Relaxed structures from a DFT study of a Si dangling bond (backed by three Si, a centre of the Pb family) near the interface of SiO2 on Si0.75Ge0.25(110) strained to Si

They can include metastable forms and reference structures, such as a clean host or a free molecule. Learned potentials proposed many of the starting structures, and made any amorphous part.

A periodic cell (Ge24H5O73Si128, charge -1), relaxed in r2SCAN:
230
Lattice="10.8886 0 0 0 11.5491 0 -0.1192 0.8476 31.2664" pbc="T T T"
Si 2.941 9.89 0.486
Si 1.561 0.223 0.624
Si 1.527 4.105 0.555
Si 7.93 2.16 0.652
Si 2.849 6.078 0.695
Si 7.965 6.085 0.651
Si 1.54 8.019 0.665
Si 2.882 2.174 0.776
Si 6.685 4.137 0.847
Si 8.078 9.938 0.828
Si 6.63 0.214 0.857
Si 6.712 8.043 0.856
Si 0.024 0.3 2.478
Si 9.504 2.194 2.46
Si 0.019 4.121 2.454
Si 9.506 6.033 2.47
Ge 0.033 7.957 2.546
Si 3.912 9.914 2.606
Si 9.556 9.927 2.629
Si 4.032 6.056 2.715
Si 5.317 0.223 2.772
Si 4.046 2.179 2.782
Ge 5.395 4.125 2.816
Ge 5.36 8.032 2.787
Si 1.235 0.26 4.529
Si 8.149 2.194 4.457
Si 1.288 4.16 4.485
Si 8.192 6.05 4.486
Si 6.769 0.289 4.598
Ge 2.607 2.193 4.637
Si 2.662 6.055 4.6
Si 1.297 7.957 4.6
Ge 2.661 9.904 4.617
Ge 8.178 9.908 4.595
Si 6.853 4.132 4.66
Si 6.811 7.953 4.652
Si 10.848 0.245 6.497
Ge 9.46 2.167 6.471
Ge 10.861 4.151 6.485
Si 4.076 6.046 6.5
Si 9.491 6.092 6.458
Si 10.861 7.982 6.541
Si 5.452 0.256 6.551
Ge 4.068 2.206 6.583
Si 5.461 4.145 6.552
Si 5.429 7.977 6.561
Si 4.072 9.9 6.561
Si 9.506 9.891 6.573
Ge 8.118 6.064 8.417
Ge 1.339 0.266 8.463
Si 6.785 0.267 8.481
Si 2.696 2.22 8.526
Si 8.122 2.191 8.461
Si 1.327 4.107 8.472
Si 6.769 4.103 8.487
Ge 2.71 6.052 8.468
Si 1.331 7.998 8.472
Si 6.742 8.007 8.516
Si 2.736 9.873 8.501
Si 8.141 9.899 8.493
Si 9.483 2.188 10.389
Si -0.016 4.087 10.405
Si 4.07 6.086 10.425
Ge 9.537 6.063 10.394
Si 0.012 8.021 10.429
Si 9.508 9.902 10.41
Si -0.037 11.821 10.432
Ge 5.4 11.816 10.439
Si 4.005 2.203 10.462
Ge 5.412 4.125 10.455
Si 5.424 7.989 10.474
Si 4.028 9.864 10.471
Si 8.129 2.193 12.32
Si 1.313 4.103 12.35
Si 2.675 2.189 12.394
Si 6.776 4.096 12.411
Ge 2.673 6.066 12.351
Ge 8.132 6.054 12.384
Si 1.302 8.022 12.407
Si 6.739 7.993 12.433
Si 2.704 9.902 12.422
Ge 8.158 9.901 12.385
Si 1.339 11.806 12.357
Si 6.769 11.836 12.399
Si 4.051 2.173 14.306
Ge 9.515 2.219 14.254
Si 5.422 4.075 14.333
Si 0.005 4.154 14.298
Ge 4.094 6.068 14.332
Si 9.523 6.065 14.311
Ge 0.012 11.783 14.348
Si 5.415 11.827 14.324
Si -0.033 7.982 14.356
Si 5.422 8.035 14.395
Si 4.027 9.922 14.395
Si 9.48 9.867 14.376
Si 1.451 4.101 16.159
Ge 8.075 6.056 16.206
Si 2.774 2.169 16.266
Ge 8.197 2.196 16.274
Si 6.734 4.093 16.272
Si 2.725 6.037 16.268
Si 8.076 9.911 16.266
Si 1.348 11.85 16.339
Si 6.751 11.829 16.258
Ge 1.302 7.974 16.367
Si 6.687 8.021 16.392
Si 2.708 9.925 16.386
Si 0.184 4.197 18.076
Si 9.512 5.942 18.064
Si 4.108 2.182 18.22
Si 9.66 2.328 18.186
Si 5.438 4.112 18.244
Si 4.029 5.994 18.209
Si 9.407 9.972 18.176
Si 5.451 11.8 18.218
Si 10.662 7.976 18.258
Si -0.037 11.814 18.266
Si 5.288 7.948 18.373
Si 4 9.977 18.39
H 3.186 2.169 19.396
O 8.623 2.754 19.399
O 8.598 5.507 19.375
O 1.039 4.341 19.498
O 6.436 11.742 19.542
O 6.38 4.111 19.607
O 3.093 5.998 19.566
O 8.526 10.109 19.57
O 0.852 11.587 19.636
O 6.104 7.675 19.803
O 3.128 10.281 19.772
Si 7.959 4.13 19.95
Si 1.906 5.344 20.436
Si 0.274 7.93 20.54
Si 7.425 10.868 20.472
Si 1.771 10.655 20.593
O 1.004 6.552 21.021
O 1.078 9.258 21.013
H 9.84 7.968 21.193
Si 6.111 8.194 21.331
O 6.644 9.723 21.309
O 8.265 4.128 21.511
O 8.088 11.9 21.523
O 2.509 4.518 21.673
O 4.628 8.221 21.998
O 1.965 11.475 21.961
O 6.992 7.218 22.3
O 3.107 2.111 22.598
O 4.963 3.991 22.581
Si 3.366 3.701 22.746
Si 7.708 0.841 23.019
O 6.618 2.025 23.017
Si 8.73 4.606 22.963
O 9.191 6.167 23.019
Si 2.093 0.989 23.171
O 9.974 3.724 23.462
Si 8.107 7.282 23.496
O 0.718 1.701 23.648
Si 6.089 3.424 23.615
Si 4.446 8.344 23.607
O 8.422 8.876 23.659
O 9.044 1.28 23.786
O 7.375 4.384 23.844
O 7.02 11.171 23.791
O 3.21 9.294 23.975
Si 10.22 2.298 24.197
O 4.115 6.869 24.209
O 5.826 8.927 24.239
O 2.939 4.077 24.27
Si 7.232 9.717 24.418
O 2.693 11.783 24.474
O 0.79 10.085 24.823
H 0.352 9.24 24.946
Si 2.388 10.27 24.98
O 5.337 3.276 25.05
O 7.834 6.858 25.056
Si 3.891 3.813 25.568
Si 3.615 6.711 25.75
O 10.13 2.546 25.8
O 2.012 6.973 25.852
O 7.601 9.923 25.975
O 10.298 7.171 26.121
O 9.086 4.893 26.344
O 4.012 5.248 26.314
Si 8.819 6.489 26.298
O 3.239 2.702 26.516
O 2.865 10.015 26.508
H 6.71 12.263 26.499
O 4.39 7.862 26.561
Si 0.812 7.035 26.937
Si 9.467 3.448 26.976
Si 6.784 10.894 27.009
O 5.311 10.294 27.171
Si 4.083 9.28 27.287
O 8.127 2.808 27.629
O 8.144 7.056 27.645
O 1.366 1.336 27.797
O 0.88 5.739 27.866
O 1.017 8.291 27.909
Si 2.651 2.292 27.957
O 10.477 3.588 28.234
O 7.492 10.864 28.456
O 9.867 12.036 28.566
O 2.186 3.641 28.73
O 9.699 9.429 28.731
O 3.761 1.497 28.822
Si 0.799 4.466 28.84
O 3.867 8.879 28.836
O 7.418 4.964 28.926
Si 7.45 3.364 29
Si 7.426 6.563 29.006
Si 0.548 12.131 28.971
O 5.916 2.884 29.065
O 5.908 7.128 29.069
Si 0.38 9.193 29.077
O 1.131 10.624 29.058
Si 8.946 10.812 29.116
Si 4.81 2.068 29.915
Si 4.775 7.996 29.857
O 8.295 2.906 30.316
O 8.307 7.005 30.304
O 0.68 1.305 30.411
O 0.56 4.892 30.378
O 0.522 8.567 30.55
O 5.582 0.92 30.745
O 3.794 7.003 30.677
O 8.863 10.907 30.718
O 5.577 9.005 30.825
O 4 3.031 30.927
H 5.59 5.03 30.995

A periodic cell (Ge24H5O73Si128, net moment 1 μB), relaxed in r2SCAN:
230
Lattice="10.8886 0 0 0 11.5491 0 -0.1192 0.8476 31.2664" pbc="T T T"
Si 1.507 4.1 0.543
Si 1.515 0.323 0.6
Si 7.924 2.161 0.624
Si 7.956 6.079 0.625
Si 1.479 7.905 0.648
Si 2.868 6.038 0.675
Si 6.623 0.21 0.843
Si 2.907 2.21 0.765
Si 6.675 4.136 0.833
Si 6.704 8.042 0.839
Si 2.718 9.882 0.751
Si 8.074 9.937 0.8
Si 9.49 2.199 2.446
Si 0.012 4.12 2.449
Si 0.013 0.303 2.49
Si 9.487 6.025 2.46
Ge 0.013 7.951 2.564
Si 9.544 9.928 2.611
Si 4.031 6.05 2.71
Si 3.997 9.907 2.695
Si 5.353 0.252 2.782
Si 4.047 2.183 2.784
Ge 5.403 4.124 2.811
Ge 5.4 7.995 2.797
Si 1.241 0.269 4.531
Si 8.162 2.193 4.462
Si 1.282 4.16 4.483
Si 8.2 6.043 4.493
Si 6.787 0.289 4.617
Ge 2.612 2.2 4.64
Si 2.667 6.047 4.598
Si 1.301 7.946 4.602
Ge 2.649 9.902 4.643
Ge 8.189 9.905 4.596
Si 6.856 4.129 4.659
Si 6.828 7.947 4.673
Si 10.854 0.244 6.502
Ge 9.468 2.169 6.475
Ge -0.019 4.15 6.491
Si 4.08 6.043 6.501
Si 9.498 6.088 6.464
Si -0.024 7.98 6.545
Si 5.458 0.258 6.559
Ge 4.074 2.207 6.587
Si 5.468 4.143 6.554
Si 5.435 7.971 6.571
Si 4.083 9.899 6.571
Si 9.514 9.89 6.576
Ge 8.125 6.062 8.422
Ge 1.344 0.267 8.467
Si 6.791 0.266 8.488
Si 2.701 2.22 8.53
Si 8.127 2.189 8.465
Si 1.335 4.106 8.477
Si 6.775 4.102 8.491
Ge 2.717 6.05 8.472
Si 1.337 7.995 8.475
Si 6.75 8.005 8.524
Si 2.737 9.874 8.506
Si 8.146 9.898 8.494
Si 9.489 2.188 10.392
Si -0.011 4.086 10.408
Si 4.076 6.085 10.429
Ge 9.543 6.061 10.399
Si 0.017 8.018 10.431
Si 9.513 9.9 10.412
Si -0.034 11.82 10.436
Ge 5.406 11.815 10.445
Si 4.012 2.202 10.465
Ge 5.418 4.124 10.458
Si 5.43 7.987 10.478
Si 4.036 9.863 10.473
Si 8.134 2.192 12.322
Si 2.679 2.188 12.396
Si 1.319 4.102 12.352
Si 6.782 4.094 12.414
Ge 2.678 6.064 12.354
Ge 8.136 6.053 12.387
Si 1.308 8.02 12.408
Si 6.745 7.992 12.436
Si 2.708 9.9 12.421
Ge 8.163 9.899 12.386
Si 1.344 11.806 12.359
Si 6.776 11.835 12.402
Si 4.056 2.172 14.307
Ge 9.52 2.218 14.256
Si 5.426 4.073 14.334
Si 0.009 4.152 14.299
Ge 4.1 6.067 14.334
Si 9.53 6.064 14.312
Ge 0.016 11.782 14.35
Si 5.42 11.826 14.325
Si -0.028 7.981 14.357
Si 5.427 8.034 14.397
Si 4.032 9.921 14.393
Si 9.486 9.866 14.376
Si 1.456 4.1 16.159
Ge 8.08 6.055 16.205
Si 2.777 2.168 16.265
Ge 8.202 2.195 16.276
Si 6.739 4.092 16.273
Si 2.728 6.036 16.269
Si 8.081 9.91 16.265
Si 1.352 11.849 16.34
Si 6.756 11.828 16.258
Ge 1.306 7.974 16.368
Si 6.694 8.02 16.392
Si 2.711 9.924 16.381
Si 0.19 4.196 18.079
Si 9.518 5.942 18.063
Si 4.111 2.181 18.219
Si 9.666 2.328 18.188
Si 5.441 4.111 18.244
Si 4.033 5.993 18.21
Si 9.41 9.971 18.176
Si 5.453 11.8 18.216
Si 10.666 7.976 18.258
Si -0.034 11.813 18.268
Si 5.29 7.947 18.37
Si 4.004 9.975 18.385
H 3.186 2.167 19.393
O 8.626 2.755 19.397
O 8.599 5.508 19.369
O 1.046 4.34 19.498
O 6.439 11.742 19.538
O 6.383 4.11 19.606
O 3.097 6 19.566
O 8.524 10.105 19.567
O 0.857 11.586 19.636
O 6.102 7.678 19.802
O 3.13 10.274 19.765
Si 7.962 4.132 19.947
Si 1.912 5.345 20.438
Si 0.28 7.93 20.541
Si 7.426 10.867 20.469
Si 1.778 10.652 20.591
O 1.008 6.551 21.022
O 1.082 9.258 21.016
H 9.844 7.968 21.191
Si 6.108 8.198 21.329
O 6.643 9.726 21.31
O 8.271 4.134 21.508
O 8.091 11.9 21.518
O 2.515 4.521 21.677
O 4.627 8.224 22.002
O 1.981 11.473 21.958
O 6.989 7.223 22.299
O 3.12 2.113 22.596
O 4.97 4 22.586
Si 3.375 3.703 22.745
Si 7.713 0.846 23.012
O 6.621 2.028 23.013
Si 8.74 4.612 22.957
O 9.195 6.174 23.021
Si 2.105 0.991 23.164
O 9.989 3.733 23.456
Si 8.105 7.286 23.49
O 0.729 1.702 23.64
Si 6.1 3.429 23.613
Si 4.448 8.347 23.609
O 8.422 8.88 23.662
O 9.051 1.288 23.774
O 7.389 4.384 23.845
O 7.029 11.179 23.795
O 3.203 9.285 23.983
Si 10.23 2.302 24.18
O 4.131 6.873 24.223
O 5.822 8.94 24.247
O 2.948 4.071 24.274
Si 7.232 9.723 24.416
O 2.701 11.787 24.472
H 0.359 9.237 24.841
O 0.786 10.096 24.826
Si 2.386 10.275 24.973
O 5.354 3.283 25.054
O 7.826 6.863 25.051
Si 3.906 3.812 25.566
O 10.138 2.546 25.788
Si 3.615 6.707 25.755
O 2.01 6.963 25.843
O 7.593 9.927 25.98
O 10.293 7.176 26.118
O 9.087 4.897 26.332
O 4.011 5.245 26.323
Si 8.815 6.49 26.283
H 6.685 0.717 26.498
O 3.269 2.694 26.524
O 2.858 10.029 26.509
O 4.368 7.856 26.595
Si 0.81 7.041 26.922
Si 9.469 3.45 26.952
Si 6.77 10.897 27.004
O 5.303 10.288 27.192
Si 4.065 9.287 27.29
O 8.127 2.816 27.613
O 8.141 7.045 27.638
O 1.367 1.325 27.777
Si 2.648 2.29 27.945
O 0.875 5.762 27.879
O 1.022 8.309 27.887
O 10.474 3.591 28.218
O 7.479 10.878 28.457
O 9.865 12.038 28.549
O 2.176 3.638 28.719
O 9.693 9.434 28.71
O 3.726 1.483 28.848
Si 0.793 4.47 28.823
O 7.335 4.961 28.91
O 3.841 8.91 28.853
Si 0.542 12.134 28.949
Si 7.445 3.362 28.979
Si 7.417 6.56 28.991
O 5.936 2.809 29.071
O 5.926 7.19 29.088
Si 0.371 9.195 29.052
O 1.124 10.628 29.104
Si 8.94 10.817 29.095
Si 4.795 2.053 29.917
Si 4.756 8.015 29.855
O 8.309 2.935 30.297
O 8.319 6.97 30.289
O 0.672 1.334 30.383
O 0.552 4.879 30.37
O 0.497 8.535 30.52
O 3.784 6.984 30.646
O 8.873 10.909 30.703
O 5.486 0.884 30.795
O 4.009 3.064 30.908
O 5.481 9.033 30.88
H 5.575 5.034 30.989

A periodic cell (Ge24H5O73Si128, charge +1), relaxed in r2SCAN:
230
Lattice="10.8886 0 0 0 11.5491 0 -0.1192 0.8476 31.2664" pbc="T T T"
Si 1.492 4.1 0.524
Si 1.507 0.369 0.57
Si 7.923 2.156 0.605
Si 7.949 6.08 0.607
Si 1.451 7.855 0.633
Si 2.881 6.014 0.665
Si 6.612 0.205 0.829
Si 2.924 2.235 0.753
Si 6.674 4.135 0.829
Si 6.689 8.046 0.827
Si 8.067 9.936 0.778
Si 2.54 9.876 0.967
Si 9.495 2.199 2.425
Si 0.014 4.119 2.441
Si 9.482 6.022 2.443
Si 0.019 0.284 2.507
Ge 0 7.961 2.592
Si 9.524 9.93 2.601
Si 4.026 6.049 2.71
Si 4.025 9.91 2.735
Si 5.362 0.271 2.781
Si 4.042 2.188 2.784
Ge 5.409 4.123 2.806
Ge 5.41 7.975 2.802
Si 1.246 0.281 4.543
Si 8.177 2.186 4.454
Si 1.276 4.16 4.482
Si 8.208 6.045 4.492
Si 6.791 0.292 4.621
Ge 2.617 2.208 4.644
Si 2.67 6.039 4.602
Si 1.303 7.939 4.615
Ge 8.188 9.904 4.602
Si 6.865 4.129 4.653
Si 6.829 7.946 4.684
Ge 2.631 9.902 4.682
Si 10.856 0.244 6.513
Ge 9.469 2.172 6.477
Ge -0.017 4.149 6.494
Si 4.085 6.04 6.505
Si 9.499 6.086 6.467
Si 5.466 0.262 6.564
Ge 4.08 2.211 6.592
Si 5.48 4.141 6.555
Si -0.026 7.978 6.559
Si 5.442 7.965 6.583
Si 4.099 9.898 6.584
Si 9.517 9.891 6.578
Ge 8.131 6.059 8.431
Ge 1.349 0.269 8.476
Si 6.796 0.266 8.494
Si 2.705 2.221 8.534
Si 8.131 2.188 8.47
Si 1.337 4.107 8.481
Si 6.779 4.101 8.496
Ge 2.724 6.045 8.477
Si 1.344 7.993 8.481
Si 6.758 8.002 8.533
Si 2.738 9.874 8.512
Si 8.15 9.896 8.5
Si 9.494 2.186 10.397
Si -0.007 4.084 10.414
Si 4.082 6.083 10.435
Ge 9.549 6.059 10.406
Si 0.022 8.016 10.438
Si 9.519 9.898 10.416
Si -0.031 11.818 10.443
Ge 5.411 11.814 10.45
Si 4.018 2.201 10.467
Ge 5.422 4.122 10.464
Si 5.435 7.984 10.485
Si 4.042 9.861 10.476
Si 8.139 2.19 12.327
Si 2.684 2.186 12.398
Si 1.325 4.1 12.355
Si 6.788 4.092 12.418
Ge 2.683 6.062 12.359
Ge 8.139 6.051 12.392
Si 1.314 8.018 12.413
Si 6.75 7.991 12.441
Si 2.712 9.899 12.424
Ge 8.168 9.897 12.39
Si 1.349 11.804 12.364
Si 6.782 11.833 12.405
Si 4.062 2.171 14.308
Ge 9.525 2.216 14.26
Si 5.43 4.072 14.338
Si 0.013 4.15 14.301
Ge 4.106 6.066 14.338
Si 9.536 6.062 14.315
Si 5.424 11.825 14.327
Si -0.023 7.979 14.361
Si 5.431 8.032 14.4
Si 4.037 9.919 14.395
Si 9.492 9.865 14.379
Ge 0.02 11.781 14.354
Si 1.46 4.098 16.16
Ge 8.084 6.053 16.205
Si 2.78 2.167 16.266
Ge 8.206 2.193 16.279
Si 6.745 4.091 16.275
Si 2.731 6.034 16.27
Si 8.085 9.909 16.265
Si 1.355 11.848 16.343
Si 6.761 11.828 16.258
Ge 1.31 7.973 16.372
Si 6.699 8.019 16.392
Si 2.714 9.923 16.382
Si 0.194 4.195 18.081
Si 9.523 5.942 18.064
Si 4.114 2.181 18.22
Si 9.67 2.327 18.192
Si 5.442 4.11 18.246
Si 4.036 5.993 18.21
Si 9.413 9.97 18.179
Si 5.456 11.8 18.216
Si 10.67 7.977 18.262
Si -0.032 11.812 18.273
Si 5.293 7.946 18.368
Si 4.008 9.975 18.384
H 3.185 2.167 19.391
O 8.627 2.755 19.396
O 8.598 5.509 19.364
O 1.052 4.34 19.497
O 6.442 11.742 19.534
O 6.385 4.109 19.607
O 3.099 6.003 19.563
O 8.523 10.101 19.565
O 0.862 11.584 19.637
O 6.103 7.679 19.8
O 3.134 10.271 19.762
Si 7.964 4.132 19.947
Si 1.915 5.346 20.438
Si 0.284 7.931 20.545
Si 7.427 10.867 20.468
Si 1.784 10.651 20.592
O 1.01 6.551 21.022
O 1.087 9.258 21.02
H 9.848 7.971 21.194
Si 6.107 8.201 21.326
O 6.642 9.728 21.31
O 8.275 4.138 21.507
O 8.093 11.899 21.515
O 2.521 4.523 21.676
O 4.625 8.227 22
O 1.99 11.472 21.958
O 6.986 7.225 22.298
O 3.132 2.115 22.594
O 4.977 4.008 22.587
Si 3.383 3.705 22.741
Si 7.718 0.85 23.006
O 6.625 2.031 23.01
Si 8.746 4.617 22.955
O 9.196 6.181 23.022
Si 2.114 0.994 23.159
O 9.998 3.742 23.453
Si 8.103 7.29 23.485
O 0.738 1.708 23.634
Si 6.108 3.433 23.61
Si 4.447 8.351 23.606
O 8.42 8.883 23.664
O 9.058 1.294 23.763
O 7.398 4.386 23.846
O 7.036 11.188 23.799
O 3.196 9.28 23.984
Si 10.237 2.306 24.167
O 4.14 6.877 24.227
O 5.816 8.951 24.248
O 2.953 4.071 24.273
Si 7.231 9.729 24.414
O 2.704 11.791 24.474
H 0.379 9.232 24.701
O 0.782 10.091 24.836
O 7.817 6.865 25.047
Si 2.383 10.28 24.966
O 5.362 3.288 25.055
Si 3.914 3.816 25.56
O 10.142 2.545 25.78
Si 3.615 6.708 25.752
O 2.007 6.962 25.832
O 7.583 9.929 25.982
O 10.287 7.177 26.116
O 9.083 4.898 26.328
O 4.01 5.246 26.325
Si 8.81 6.491 26.271
H 6.67 0.721 26.503
O 3.28 2.696 26.525
O 2.851 10.04 26.507
O 4.355 7.854 26.611
Si 9.468 3.451 26.935
Si 0.807 7.042 26.906
Si 6.759 10.898 27
O 5.296 10.287 27.208
Si 4.052 9.292 27.287
O 8.124 2.82 27.602
O 8.136 7.04 27.632
O 1.367 1.318 27.764
Si 2.644 2.289 27.933
O 0.876 5.765 27.872
O 1.025 8.305 27.884
O 10.468 3.59 28.209
O 7.47 10.881 28.459
O 9.862 12.035 28.537
O 2.167 3.63 28.718
O 9.688 9.433 28.7
Si 0.787 4.47 28.804
O 3.708 1.477 28.855
O 7.296 4.961 28.911
O 3.821 8.923 28.859
Si 0.538 12.129 28.927
Si 7.441 3.364 28.964
Si 7.409 6.56 28.979
Si 0.364 9.193 29.034
O 5.945 2.777 29.074
O 5.929 7.217 29.099
O 1.119 10.626 29.122
Si 8.933 10.816 29.08
Si 4.741 8.025 29.846
Si 4.787 2.046 29.909
O 8.312 2.948 30.286
O 8.319 6.962 30.279
O 0.666 1.337 30.366
O 0.543 4.878 30.357
O 0.481 8.527 30.51
O 3.775 6.976 30.63
O 8.877 10.907 30.693
O 5.438 0.87 30.813
O 4.014 3.078 30.895
O 5.427 9.043 30.906
H 5.576 5.028 30.984

A periodic cell (Ge24H5O73Si128, charge +1), relaxed in HSE06:
230
Lattice="10.8886 0 0 0 11.5491 0 -0.1192 0.8476 31.2664" pbc="T T T"
Si 1.492 4.094 0.536
Si 1.506 0.374 0.605
Si 7.924 2.162 0.629
Si 7.948 6.082 0.617
Si 1.45 7.841 0.645
Si 2.884 6.007 0.673
Si 6.609 0.214 0.85
Si 2.929 2.237 0.775
Si 6.676 4.137 0.846
Si 6.685 8.044 0.836
Si 8.055 9.939 0.787
Si 2.512 9.871 1.034
Si 9.492 2.202 2.446
Si 0.012 4.122 2.45
Si 0.011 0.289 2.528
Si 9.48 6.022 2.451
Ge -0.001 7.965 2.606
Si 9.52 9.932 2.606
Si 4.022 6.046 2.721
Si 5.362 0.276 2.799
Si 4.045 2.191 2.802
Ge 5.411 4.126 2.824
Ge 5.411 7.968 2.813
Si 4.037 9.908 2.768
Si 8.174 2.189 4.466
Si 1.273 4.165 4.488
Si 8.211 6.047 4.499
Si 1.24 0.281 4.557
Si 6.792 0.295 4.634
Si 2.668 6.041 4.61
Si 1.302 7.937 4.629
Ge 8.188 9.906 4.608
Ge 2.611 2.21 4.656
Si 6.869 4.133 4.668
Si 6.832 7.944 4.694
Ge 2.626 9.904 4.698
Si 10.852 0.245 6.522
Ge 9.467 2.172 6.486
Ge -0.019 4.152 6.5
Si 4.086 6.041 6.508
Si 9.499 6.09 6.471
Si 5.466 0.264 6.573
Ge 4.081 2.213 6.599
Si 5.48 4.146 6.561
Si 5.441 7.966 6.587
Si 10.861 7.981 6.566
Si 4.104 9.9 6.594
Si 9.516 9.891 6.585
Ge 8.127 6.063 8.43
Ge 1.35 0.269 8.479
Si 6.797 0.267 8.498
Si 2.704 2.224 8.537
Si 8.127 2.191 8.474
Si 1.338 4.108 8.485
Si 6.778 4.103 8.499
Ge 2.723 6.05 8.477
Si 1.344 7.997 8.483
Si 6.755 8.007 8.536
Si 2.74 9.874 8.515
Si 8.148 9.899 8.501
Si 9.493 2.188 10.394
Si -0.008 4.084 10.412
Si 4.082 6.088 10.433
Ge 9.552 6.063 10.402
Si 0.023 8.023 10.434
Si 9.518 9.901 10.413
Si -0.033 11.82 10.441
Ge 5.408 11.816 10.45
Si 4.015 2.203 10.468
Ge 5.419 4.125 10.463
Si 5.434 7.988 10.485
Si 4.042 9.861 10.477
Si 8.138 2.193 12.32
Si 1.325 4.101 12.35
Si 2.68 2.187 12.393
Si 6.789 4.093 12.413
Ge 2.679 6.067 12.354
Ge 8.139 6.054 12.386
Si 1.313 8.024 12.407
Si 6.749 7.994 12.438
Si 2.711 9.901 12.42
Ge 8.166 9.9 12.386
Si 1.349 11.805 12.356
Si 6.782 11.837 12.403
Ge 9.528 2.219 14.248
Si 4.061 2.171 14.296
Si 5.427 4.071 14.325
Si 0.016 4.155 14.293
Ge 4.107 6.069 14.331
Si 9.54 6.066 14.304
Ge 0.021 11.78 14.344
Si 5.422 11.827 14.319
Si -0.022 7.982 14.352
Si 5.431 8.038 14.394
Si 4.037 9.922 14.387
Si 9.491 9.864 14.373
Si 1.467 4.1 16.146
Ge 8.081 6.058 16.187
Si 6.761 11.828 16.247
Si 2.784 2.169 16.251
Ge 8.207 2.194 16.265
Si 6.747 4.091 16.253
Si 2.732 6.037 16.263
Si 8.082 9.911 16.255
Si 1.362 11.851 16.328
Ge 1.309 7.974 16.361
Si 6.696 8.023 16.387
Si 2.713 9.925 16.369
Si 9.524 5.94 18.042
Si 0.199 4.2 18.063
Si 4.122 2.181 18.197
Si 9.679 2.331 18.171
Si 5.453 4.105 18.22
Si 4.044 5.985 18.199
Si 10.66 7.979 18.244
Si 9.414 9.978 18.165
Si 5.455 11.797 18.201
Si -0.027 11.817 18.252
Si 5.285 7.948 18.363
Si 4.003 9.978 18.371
O 8.604 5.501 19.34
H 3.196 2.174 19.367
O 8.646 2.754 19.382
O 1.051 4.346 19.479
O 6.434 11.731 19.522
O 6.399 4.097 19.573
O 3.119 5.97 19.555
O 8.532 10.122 19.552
O 0.862 11.593 19.616
O 3.128 10.284 19.745
O 6.09 7.686 19.795
Si 7.974 4.127 19.923
Si 1.92 5.34 20.422
Si 0.289 7.931 20.521
Si 7.427 10.87 20.454
Si 1.777 10.659 20.571
O 1.03 6.56 20.991
O 1.084 9.263 20.986
H 9.861 7.962 21.184
Si 6.112 8.203 21.321
O 6.656 9.723 21.294
O 8.276 4.138 21.483
O 8.079 11.905 21.507
O 2.502 4.52 21.672
O 1.962 11.469 21.946
O 4.637 8.233 22.003
O 6.99 7.23 22.293
O 3.09 2.11 22.58
O 4.952 3.98 22.573
Si 3.358 3.693 22.732
Si 8.726 4.609 22.936
Si 7.702 0.84 23
O 6.612 2.02 23.012
O 9.184 6.168 23.014
Si 2.082 0.987 23.149
O 9.963 3.725 23.45
Si 8.101 7.281 23.485
O 0.707 1.694 23.632
Si 6.088 3.422 23.595
Si 4.456 8.352 23.605
O 8.424 8.871 23.666
O 9.036 1.278 23.769
O 7.368 4.388 23.81
O 7.025 11.17 23.781
O 3.217 9.296 23.979
Si 10.21 2.295 24.167
O 4.122 6.886 24.224
O 2.943 4.059 24.265
O 5.829 8.932 24.252
Si 7.235 9.721 24.408
O 2.682 11.791 24.461
H 0.425 9.199 24.636
O 0.801 10.05 24.854
O 5.352 3.286 25.042
O 7.827 6.856 25.047
Si 2.396 10.279 24.964
Si 3.906 3.813 25.549
Si 3.606 6.708 25.749
O 10.119 2.541 25.778
O 2.001 6.958 25.846
O 7.592 9.94 25.969
O 10.284 7.157 26.137
O 9.065 4.888 26.335
O 4.005 5.244 26.306
Si 8.806 6.481 26.28
H 6.645 0.718 26.486
O 3.279 2.7 26.524
O 2.884 10.05 26.5
O 4.35 7.846 26.61
Si 9.466 3.449 26.942
Si 0.806 7.045 26.922
Si 6.767 10.9 26.99
O 5.322 10.262 27.226
Si 4.067 9.285 27.287
O 8.138 2.819 27.636
O 8.127 7.029 27.638
O 1.388 1.318 27.794
Si 2.658 2.298 27.938
O 0.888 5.785 27.905
O 1.017 8.317 27.887
O 10.486 3.603 28.195
O 7.496 10.907 28.436
O 9.887 12.04 28.566
O 2.177 3.639 28.713
O 9.697 9.446 28.724
Si 0.798 4.475 28.809
O 3.732 1.5 28.856
O 7.309 4.96 28.937
O 3.833 8.911 28.857
Si 7.457 3.367 28.995
Si 7.412 6.557 28.992
Si 0.371 9.199 29.046
Si 0.561 12.126 28.953
O 5.963 2.786 29.114
O 5.931 7.205 29.115
O 1.136 10.623 29.141
Si 8.941 10.829 29.089
Si 4.793 2.059 29.929
Si 4.745 8.019 29.853
O 8.325 2.958 30.318
O 8.316 6.964 30.292
O 0.69 1.322 30.395
O 0.555 4.86 30.367
O 0.492 8.533 30.519
O 3.773 6.979 30.64
O 8.848 10.916 30.696
O 5.429 0.883 30.84
O 4.005 3.08 30.91
O 5.428 9.033 30.913
H 5.575 5.024 31.004
